Relaxed point defects in CaSiGaN3 (Cc)

Each is one defect in a periodic cell, named by the atoms that it adds and removes. Nearby atoms may have rearranged, and its site needn't be the most stable one. Unless it was free, the lattice is the bulk crystal's, which may come from another functional.

As in place of one Ga atom (AsCa12Ga11N36Si12, charge +2), loosely relaxed in r2SCAN:
72
Lattice="9.9439 0 0.0326 0.0556 0 -10.173 -4.9441 8.5743 -5.1028" pbc="T T T"
N 2.07 6.378 -13.433
N -2.067 6.57 -13.249
N 5.115 7.049 -12.839
Ca 5.048 4.58 -12.742
Ca 0.046 7.523 -12.74
Ga -1.684 4.802 -12.595
Si 1.765 4.845 -12.607
Ga 3.31 7.593 -12.575
Si -3.237 7.671 -12.626
N 2.104 5.124 -10.894
N -2.942 7.929 -10.904
N 7.098 2.128 -10.805
N 2.702 2.058 -10.717
N -2.077 4.854 -10.701
N 2.908 7.761 -10.71
N -0.022 1.432 -10.275
N 5.112 4.197 -10.291
N 0.128 7.213 -10.283
Ca 4.89 1.123 -10.209
Ca 0.09 3.979 -10.212
Ca 5.016 6.699 -10.21
Si 1.68 0.854 -10.051
Ga -1.714 6.648 -10.052
Si 1.748 6.647 -10.075
As 8.219 0.902 -10
Si 6.74 3.743 -10.015
Ga 3.235 3.789 -10.033
N 2.058 6.385 -8.35
N 1.984 0.653 -8.34
N 7.069 3.484 -8.319
N 7.848 0.827 -8.225
N -2.099 6.552 -8.158
N 2.884 3.713 -8.144
N 5.088 1.397 -7.74
N 0.144 4.268 -7.715
N 5.089 7.044 -7.721
Ca 0.018 7.528 -7.692
Ca 0.034 1.872 -7.57
Ca 5.02 4.609 -7.64
Ga 3.233 1.938 -7.492
Si 6.682 1.984 -7.513
Ga -1.697 4.805 -7.487
Si 1.754 4.861 -7.525
Ga 3.291 7.638 -7.534
Si -3.255 7.668 -7.543
N 7.056 2.202 -5.813
N 2.122 5.173 -5.815
N -2.982 7.932 -5.807
N 2.851 2.018 -5.609
N -2.083 4.873 -5.595
N 2.905 7.819 -5.566
N 0.11 1.523 -5.173
N 5.103 4.256 -5.174
N 0.111 7.243 -5.213
Ca 4.992 1.098 -5.107
Ca 0.075 3.978 -5.11
Ca 5.016 6.647 -5.119
Si 1.708 0.887 -4.978
Si 6.728 3.723 -4.957
Ga 3.246 3.784 -4.957
Si 1.699 6.646 -4.958
Ga -1.731 6.654 -4.961
Ga 8.24 0.929 -4.927
N 2.014 0.622 -3.259
N 7.035 3.455 -3.222
N 2.834 3.709 -3.078
N 7.839 0.824 -3.034
N 5.049 1.418 -2.564
Ca 0.027 1.856 -2.637
N 0.097 4.271 -2.63
Ga 3.176 1.943 -2.414
Si 6.685 1.929 -2.429

As in place of one Ga atom (AsCa12Ga11N36Si12), loosely relaxed in r2SCAN:
72
Lattice="9.9439 0 0.0326 0.0556 0 -10.173 -4.9441 8.5743 -5.1028" pbc="T T T"
N 2.075 6.333 -13.391
N -2.06 6.509 -13.278
N 5.15 7.129 -12.781
Ca 0.053 7.455 -12.742
Ca 5.129 4.639 -12.605
Ga -1.692 4.72 -12.633
Si 1.772 4.789 -12.589
Ga 3.301 7.599 -12.55
Si -3.164 7.665 -12.624
N 6.284 2.578 -11.116
N 2.022 5.07 -10.867
N -2.832 7.962 -10.923
N 2.905 2.072 -10.709
N -2.094 4.84 -10.747
N 2.836 7.759 -10.682
N 0.114 7.137 -10.277
Ca 4.958 0.98 -10.206
N 0.204 1.348 -10.2
Ca 0.038 3.886 -10.215
Si 6.547 3.876 -10.087
N 5.021 4.706 -10.086
Ga -1.718 6.599 -10.076
Si 1.729 6.593 -10.05
Ca 5.017 7.001 -10.14
Si 1.869 0.864 -10.049
As 8.292 0.943 -10.026
Ga 3.292 3.858 -10.018
N 6.989 3.474 -8.4
N 2.156 0.609 -8.345
N 2.059 6.355 -8.315
N 7.916 0.8 -8.161
N -2.156 6.518 -8.201
N 2.892 3.695 -8.131
N 5.124 1.314 -7.761
N 0.129 4.209 -7.752
Ca 4.996 4.779 -7.673
Ca -0.014 7.474 -7.717
Ca 0.118 1.742 -7.633
Si 6.711 1.961 -7.568
Ga -1.729 4.75 -7.559
N 5.079 7.215 -7.642
Ga 3.309 1.948 -7.491
Si 1.74 4.811 -7.51
Si -3.223 7.699 -7.538
Ga 3.227 7.676 -7.441
N 7.034 2.217 -5.856
N 2.06 5.08 -5.787
N -2.806 7.947 -5.837
N -2.071 4.861 -5.672
N 2.859 2.049 -5.612
N 2.974 7.697 -5.485
Ca 4.99 0.994 -5.213
N 0.096 1.407 -5.178
N 5.102 4.364 -5.248
N 0.156 7.16 -5.209
Ca 0.038 3.875 -5.138
Ca 5.112 6.769 -5.067
Si 1.749 0.901 -4.978
Si 6.697 3.754 -5.036
Ga -1.674 6.598 -4.985
Ga 8.16 0.947 -4.893
Ga 3.298 3.804 -4.936
Si 1.744 6.576 -4.935
N 7.008 3.474 -3.356
N 2.025 0.639 -3.265
N 7.768 0.876 -2.971
N 2.921 3.722 -3.038
N 4.993 1.243 -2.889
N 0.11 4.176 -2.663
Ca -0.001 1.725 -2.577
Si 6.5 2.001 -2.502
Ga 3.261 1.925 -2.449

As in place of one Ga atom (AsCa12Ga11N36Si12, charge -2), loosely relaxed in r2SCAN:
72
Lattice="9.9439 0 0.0326 0.0556 0 -10.173 -4.9441 8.5743 -5.1028" pbc="T T T"
N 2.118 6.325 -13.465
N -2.191 6.473 -13.23
Ca -0.025 7.288 -12.793
N 5.077 7.095 -12.729
Ca 5.087 4.649 -12.615
Ga -1.769 4.723 -12.599
Si 1.791 4.79 -12.608
Si -3.252 7.653 -12.585
Ga 3.269 7.719 -12.619
N 6.372 2.578 -11.141
N 2.109 5.049 -10.907
N -2.939 7.944 -10.866
N -2.188 4.903 -10.73
N 2.743 7.828 -10.734
N 3.328 1.884 -10.621
N 0.088 6.999 -10.287
Ca 5.461 0.763 -10.176
Ca -0.029 4.131 -10.192
N 0.665 1.994 -10.103
Si 6.516 3.864 -10.089
N 4.991 4.681 -10.081
Si 1.746 6.561 -10.089
Ca 4.907 6.965 -10.148
Si 2.014 0.952 -9.994
As 8.864 1.015 -10.029
Ga 3.318 3.734 -10.021
Ga -1.793 6.638 -10.03
N 6.912 3.531 -8.38
N 2.123 6.288 -8.393
N 2.183 0.557 -8.287
N 8.065 0.965 -8.168
N 2.844 3.598 -8.121
N -2.186 6.593 -8.147
N 5.216 1.207 -7.756
Ca 0.294 1.937 -7.66
N 0.071 4.355 -7.72
Ca 4.917 4.8 -7.657
Si 6.76 1.99 -7.581
Ga -1.814 4.801 -7.554
N 5.004 7.204 -7.637
Ca 0.051 7.345 -7.628
Ga 3.398 1.853 -7.478
Si 1.736 4.781 -7.521
Si -3.316 7.735 -7.489
Ga 3.145 7.741 -7.472
N 7.017 2.256 -5.858
N 2.013 4.953 -5.788
N 2.387 7.73 -5.765
N -3.013 7.98 -5.77
N -2.237 4.901 -5.704
N 2.976 1.926 -5.578
Ca 5.126 0.85 -5.221
N 0.14 1.537 -5.201
N 5.01 4.38 -5.226
Ca -0.12 4.021 -5.125
N -0.058 6.893 -5.106
Ca 4.747 6.878 -5.065
Si 6.6 3.769 -5.047
Si 1.601 6.479 -5.006
Si 1.741 0.909 -4.939
Ga 8.223 1.019 -4.944
Ga 3.257 3.703 -4.92
Ga -1.914 6.608 -4.947
N 6.97 3.498 -3.378
N 1.972 0.674 -3.203
N 7.844 0.939 -3.057
N 2.882 3.637 -3.014
N 5.074 1.156 -2.912
N 0.075 4.31 -2.66
Ca 0.009 1.871 -2.482
Si 6.549 1.995 -2.525
Ga 3.361 1.838 -2.39

As in place of one Ga atom (AsCa12Ga11N36Si12, charge -4), loosely relaxed in r2SCAN:
72
Lattice="9.9439 0 0.0326 0.0556 0 -10.173 -4.9441 8.5743 -5.1028" pbc="T T T"
N 2.112 6.251 -13.438
N -2.168 6.53 -13.245
Ca 0.019 7.339 -12.776
N 5.064 7.161 -12.716
Ca 5.036 4.703 -12.632
Ga -1.765 4.754 -12.577
Si 1.754 4.754 -12.574
Si -3.253 7.709 -12.626
Ga 3.183 7.657 -12.569
N 6.476 2.544 -11.107
N 2.094 5.025 -10.877
N -2.873 7.974 -10.914
N 1.105 2.116 -10.716
N -2.174 4.902 -10.7
N 2.804 7.716 -10.645
N 3.645 1.79 -10.533
As -0.662 1.323 -10.352
N 0.098 7.034 -10.296
Ca 0.006 4.02 -10.204
Ca 4.971 6.98 -10.153
Si 2.169 0.971 -10.108
Si 6.526 3.842 -10.069
N 5.005 4.68 -10.108
Ca 5.862 0.744 -9.954
Ga 3.341 3.681 -10.03
Si 1.731 6.526 -10.03
Ga -1.759 6.629 -10.038
N 2.044 0.634 -8.364
N 6.833 3.485 -8.324
N 2.02 6.297 -8.312
N -2.159 6.556 -8.161
N 2.838 3.658 -8.144
N 7.653 0.783 -7.99
Ca -0.113 1.701 -7.741
N 0.032 4.217 -7.72
N 5.036 7.191 -7.685
N 5.013 1.262 -7.638
Ga -1.829 4.751 -7.564
Ca 4.878 4.816 -7.641
Ca 0.02 7.476 -7.58
Ga 3.235 1.908 -7.49
Si 1.67 4.753 -7.515
Si -3.281 7.719 -7.517
Si 6.593 1.942 -7.45
Ga 3.19 7.792 -7.407
N 1.938 4.897 -5.774
N -2.892 7.96 -5.823
N 6.881 2.269 -5.749
N -2.221 4.88 -5.69
N 2.57 7.633 -5.659
N 2.864 2.005 -5.583
Ca 4.937 0.879 -5.21
N 0.069 1.427 -5.211
Ca -0.128 3.908 -5.179
N 4.981 4.476 -5.174
N 0.012 6.959 -5.121
Si 1.713 0.91 -4.966
Si 6.56 3.813 -4.994
Si 1.643 6.429 -4.989
Ga -1.836 6.598 -4.963
Ca 4.805 7.105 -5.044
Ga 8.11 0.95 -4.949
Ga 3.234 3.738 -4.885
N 2.044 0.633 -3.256
N 6.942 3.559 -3.33
N 7.779 0.924 -3.08
N 5.068 1.249 -2.956
N 2.862 3.614 -2.976
Ca 0.046 1.871 -2.651
N 0.046 4.341 -2.715
Si 6.548 2.022 -2.516
Ga 3.373 1.844 -2.316

As in place of one Ga atom (AsCa12Ga11N36Si12, charge -3, atomic moments summing to 0.6 μB), loosely relaxed in r2SCAN:
72
Lattice="9.9439 0 0.0326 0.0556 0 -10.173 -4.9441 8.5743 -5.1028" pbc="T T T"
N 2.117 6.276 -13.448
N -2.181 6.508 -13.242
Ca -0.001 7.3 -12.781
N 5.064 7.145 -12.718
Ga -1.774 4.742 -12.586
Ca 5.054 4.69 -12.622
Si 1.772 4.767 -12.587
Si -3.255 7.687 -12.611
Ga 3.205 7.694 -12.587
N 6.428 2.559 -11.119
N 2.102 5.028 -10.887
N -2.897 7.964 -10.897
N -2.188 4.901 -10.713
N 2.767 7.765 -10.672
N 3.545 1.823 -10.571
N 0.934 2.064 -10.488
N 0.088 6.998 -10.292
As 9.144 1.251 -10.23
Ca -0.018 4.08 -10.213
Ca 4.94 6.984 -10.156
Si 2.139 0.952 -10.071
Si 6.514 3.852 -10.073
N 4.997 4.69 -10.096
Si 1.734 6.534 -10.051
Ca 5.742 0.747 -10.014
Ga 3.341 3.702 -10.027
Ga -1.781 6.629 -10.037
N 2.092 0.605 -8.338
N 6.844 3.504 -8.338
N 2.06 6.288 -8.34
N -2.177 6.567 -8.159
N 2.84 3.629 -8.139
N 7.796 0.862 -8.041
N 5.082 1.23 -7.672
Ca 0.044 1.78 -7.722
N 0.041 4.258 -7.731
N 5.022 7.21 -7.665
Ga -1.834 4.766 -7.561
Ca 4.885 4.819 -7.645
Ca 0.021 7.412 -7.602
Ga 3.297 1.884 -7.481
Si 6.649 1.96 -7.488
Si 1.691 4.752 -7.519
Si -3.295 7.726 -7.509
Ga 3.16 7.756 -7.443
N 6.913 2.267 -5.775
N 1.962 4.912 -5.782
N -2.933 7.964 -5.806
N -2.23 4.888 -5.695
N 2.532 7.665 -5.69
N 2.915 1.975 -5.578
Ca 5.01 0.851 -5.219
N 0.097 1.475 -5.214
Ca -0.129 3.96 -5.163
N 4.987 4.459 -5.184
N -0.007 6.935 -5.122
Si 1.729 0.914 -4.957
Si 6.566 3.803 -5.008
Si 1.637 6.446 -4.997
Ga -1.861 6.6 -4.959
Ca 4.78 7.018 -5.047
Ga 8.148 0.985 -4.943
Ga 3.244 3.727 -4.897
N 6.949 3.537 -3.345
N 2.021 0.654 -3.232
N 7.826 0.939 -3.055
N 2.868 3.613 -2.987
N 5.088 1.195 -2.944
N 0.056 4.333 -2.692
Ca 0.049 1.888 -2.618
Si 6.553 2.012 -2.518
Ga 3.395 1.834 -2.349

As in place of one Ga atom (AsCa12Ga11N36Si12, charge -1, atomic moments summing to 0.6 μB), loosely relaxed in r2SCAN:
72
Lattice="9.9439 0 0.0326 0.0556 0 -10.173 -4.9441 8.5743 -5.1028" pbc="T T T"
N 2.089 6.307 -13.419
N -2.126 6.461 -13.257
N 5.116 7.186 -12.788
Ca 0.017 7.347 -12.76
Ga -1.731 4.69 -12.609
Ca 5.085 4.724 -12.644
Si 1.783 4.77 -12.6
Si -3.184 7.659 -12.616
Ga 3.259 7.688 -12.635
N 6.358 2.511 -11.067
N 2.074 5.043 -10.89
N -2.868 7.941 -10.906
N 3.15 1.982 -10.675
N -2.138 4.845 -10.734
N 2.771 7.801 -10.739
N 0.098 7.032 -10.279
Ca 5.175 0.821 -10.183
N 0.451 1.559 -10.174
Ca 0.018 3.99 -10.197
Ca 4.95 7.021 -10.163
Si 6.521 3.868 -10.076
N 5.009 4.713 -10.124
Ga -1.761 6.588 -10.062
Si 1.743 6.564 -10.076
Si 2.004 0.875 -10.036
As 8.506 1.421 -10.006
Ga 3.323 3.798 -10.029
N 2.102 6.317 -8.354
N 2.23 0.564 -8.331
N 6.862 3.53 -8.348
N 7.974 0.938 -8.181
N -2.177 6.52 -8.186
N 2.868 3.635 -8.144
N 0.093 4.262 -7.752
N 5.166 1.226 -7.748
Ca 0.229 1.811 -7.672
Ca 4.92 4.858 -7.673
N 5.055 7.278 -7.661
Ca -0.002 7.369 -7.687
Ga 3.372 1.902 -7.486
Si 6.703 1.987 -7.548
Ga -1.783 4.745 -7.547
Si 1.734 4.78 -7.522
Si -3.239 7.707 -7.529
Ga 3.178 7.724 -7.416
N 6.98 2.233 -5.826
N 2.016 4.977 -5.796
N -2.842 7.932 -5.825
N -2.124 4.841 -5.668
N 2.932 1.988 -5.602
N 2.795 7.657 -5.571
Ca 5.045 0.88 -5.208
N 0.12 1.435 -5.19
N 5.059 4.433 -5.236
N 0.076 7.006 -5.182
Ca -0.021 3.914 -5.132
Ca 4.96 6.911 -5.087
Si 1.763 0.897 -4.971
Si 6.633 3.77 -5.023
Si 1.709 6.508 -4.976
Ga -1.761 6.563 -4.969
Ga 8.172 0.981 -4.914
Ga 3.288 3.763 -4.941
N 2.043 0.641 -3.254
N 6.931 3.488 -3.332
N 7.803 0.918 -3.007
N 2.916 3.672 -3.035
N 5.04 1.166 -2.88
N 0.095 4.196 -2.657
Ca 0.03 1.722 -2.544
Si 6.51 1.985 -2.493
Ga 3.33 1.881 -2.43

As in place of one Ga atom (AsCa12Ga11N36Si12, charge +1, atomic moments summing to 0.8 μB), loosely relaxed in r2SCAN:
72
Lattice="9.9439 0 0.0326 0.0556 0 -10.173 -4.9441 8.5743 -5.1028" pbc="T T T"
N 2.063 6.354 -13.403
N -2.054 6.548 -13.268
N 5.135 7.1 -12.818
Ca 5.058 4.648 -12.714
Ca 0.055 7.516 -12.737
Ga -1.688 4.775 -12.611
Si 1.752 4.818 -12.594
Ga 3.302 7.602 -12.569
Si -3.193 7.673 -12.625
N 6.82 2.309 -10.913
N 2.044 5.098 -10.875
N -2.887 7.949 -10.913
N 2.835 2.066 -10.704
N -2.082 4.878 -10.722
N 2.886 7.752 -10.695
N 0.131 7.21 -10.276
Ca 4.936 1.059 -10.211
N 0.137 1.419 -10.211
Ca 0.05 3.933 -10.209
N 5.068 4.441 -10.224
Ca 5.03 6.837 -10.182
Si 6.665 3.816 -10.056
Ga -1.7 6.645 -10.065
Si 1.739 6.625 -10.06
Si 1.801 0.868 -10.044
As 8.274 0.895 -10.038
Ga 3.252 3.828 -10.025
N 7.032 3.498 -8.356
N 2.09 0.631 -8.337
N 2.059 6.366 -8.33
N 7.876 0.817 -8.203
N -2.1 6.552 -8.178
N 2.885 3.705 -8.135
N 5.111 1.376 -7.746
N 0.129 4.232 -7.738
Ca 5.008 4.681 -7.667
N 5.1 7.121 -7.692
Ca 0.021 7.527 -7.702
Ca 0.078 1.798 -7.62
Ga 3.275 1.947 -7.484
Si 6.705 1.985 -7.544
Ga -1.709 4.792 -7.521
Si 1.736 4.83 -7.515
Ga 3.269 7.643 -7.483
Si -3.225 7.689 -7.543
N 7.059 2.219 -5.833
N 2.053 5.099 -5.793
N -2.879 7.95 -5.824
N 2.861 2.03 -5.604
N -2.091 4.884 -5.633
N 2.969 7.69 -5.52
N 0.105 1.463 -5.177
N 5.092 4.304 -5.208
N 0.146 7.22 -5.213
Ca 5.002 1.079 -5.139
Ca 0.032 3.908 -5.126
Ca 5.106 6.704 -5.104
Si 1.729 0.895 -4.978
Si 6.708 3.746 -4.994
Ga -1.686 6.638 -4.976
Ga 8.208 0.931 -4.912
Ga 3.253 3.792 -4.945
Si 1.72 6.592 -4.942
N 2.024 0.638 -3.26
N 7.007 3.481 -3.28
N 2.865 3.723 -3.055
N 7.803 0.84 -3.005
N 5.024 1.374 -2.694
Ca 0.012 1.786 -2.598
N 0.093 4.214 -2.648
Si 6.618 1.976 -2.454
Ga 3.21 1.948 -2.425
